Relaxed structures: I4/mcm Ta2Si(112) on R-3m GeSb2Te4(0001)

3 cells of Ta2Si(112) on 8 of GeSb2Te4(0001), with [1-10] along [1-210]; the film is strained by −2.1% and −2.2% in the plane and +1.5% along its normal. The learned potential PET-MAD placed the film on the substrate, for up to three pairs of terminations. DFT then relaxed up to 6 Å on each side of the interface, with the rest of the substrate held and the rest of the film rigid, and the same atoms of each slab alone.

The strained slab of I4/mcm Ta2Si(112) alone (36 Si and 72 Ta atoms), relaxed in r2SCAN+rVV10:
108
Lattice="8.5197 0 0 0 14.7565 0 0 0 25.6" pbc="T T F"
Si 2.121 2.499 6.572
Si 6.561 2.486 6.578
Si 2.121 7.418 6.572
Si 6.561 7.405 6.578
Si 2.121 12.337 6.572
Si 6.561 12.323 6.578
Ta 2.99 0.027 6.872
Ta 5.681 0.018 6.88
Ta 2.99 4.946 6.872
Ta 5.681 4.937 6.88
Ta 2.99 9.865 6.872
Ta 5.681 9.856 6.88
Ta 0.085 1.156 7.545
Ta 0.085 6.075 7.545
Ta 0.085 10.993 7.545
Ta 4.34 2.534 7.99
Ta 4.34 7.452 7.99
Ta 4.34 12.371 7.99
Si 2.247 1.358 8.924
Si 6.438 1.355 8.919
Ta 1.482 3.81 8.885
Ta 7.204 3.805 8.885
Si 2.247 6.277 8.924
Si 6.438 6.274 8.919
Ta 1.482 8.729 8.885
Ta 7.204 8.724 8.885
Si 2.247 11.196 8.924
Si 6.438 11.192 8.919
Ta 1.482 13.648 8.885
Ta 7.204 13.643 8.885
Ta 4.343 4.901 9.633
Ta 4.343 9.82 9.633
Ta 4.343 14.739 9.633
Ta 0.077 1.353 10.372
Ta 0.077 6.272 10.372
Ta 0.077 11.191 10.372
Si 2.199 0.095 11.109
Si 6.485 0.077 11.117
Ta 5.737 2.538 11.096
Ta 2.949 2.557 11.1
Si 2.198 5.014 11.109
Si 6.485 4.996 11.117
Ta 2.949 7.476 11.1
Ta 5.737 7.457 11.096
Si 2.198 9.933 11.109
Si 6.485 9.915 11.117
Ta 2.949 12.395 11.1
Ta 5.737 12.376 11.096
Ta 0.104 3.704 11.847
Ta 0.104 8.623 11.847
Ta 0.104 13.542 11.847
Ta 4.323 0.145 12.593
Ta 4.323 5.064 12.593
Ta 4.323 9.983 12.593
Ta 1.437 1.334 13.315
Ta 7.237 1.284 13.335
Si 2.229 3.776 13.336
Si 6.456 3.758 13.318
Ta 7.237 6.203 13.335
Ta 1.437 6.253 13.315
Si 2.229 8.694 13.336
Si 6.456 8.677 13.318
Ta 7.237 11.122 13.335
Ta 1.437 11.172 13.315
Si 2.229 13.613 13.336
Si 6.456 13.595 13.318
Ta 4.339 2.487 14.014
Ta 4.339 7.406 14.014
Ta 4.339 12.325 14.014
Ta 0.079 3.865 14.819
Ta 0.079 8.783 14.819
Ta 0.079 13.702 14.819
Ta 2.948 0.125 15.523
Ta 5.728 0.115 15.516
Si 2.172 2.567 15.523
Si 6.509 2.56 15.519
Ta 2.948 5.044 15.523
Ta 5.728 5.034 15.516
Si 2.172 7.486 15.523
Si 6.509 7.479 15.519
Ta 2.948 9.963 15.523
Ta 5.728 9.952 15.516
Si 2.172 12.405 15.523
Si 6.509 12.397 15.519
Ta 0.084 1.271 16.28
Ta 0.084 6.19 16.28
Ta 0.084 11.109 16.28
Ta 4.342 2.607 16.877
Ta 4.342 7.526 16.877
Ta 4.342 12.445 16.877
Ta 1.467 3.869 17.713
Ta 7.216 3.86 17.712
Ta 1.467 8.788 17.713
Ta 7.216 8.778 17.712
Ta 1.467 13.707 17.713
Ta 7.216 13.697 17.712
Si 6.374 1.394 17.848
Si 6.374 6.312 17.848
Si 6.374 11.231 17.848
Si 2.309 1.406 17.866
Si 2.309 6.325 17.866
Si 2.309 11.244 17.866
Ta 4.338 4.853 18.165
Ta 4.338 9.771 18.165
Ta 4.338 14.69 18.165
Ta 0.076 1.313 18.943
Ta 0.076 6.232 18.943
Ta 0.076 11.151 18.943
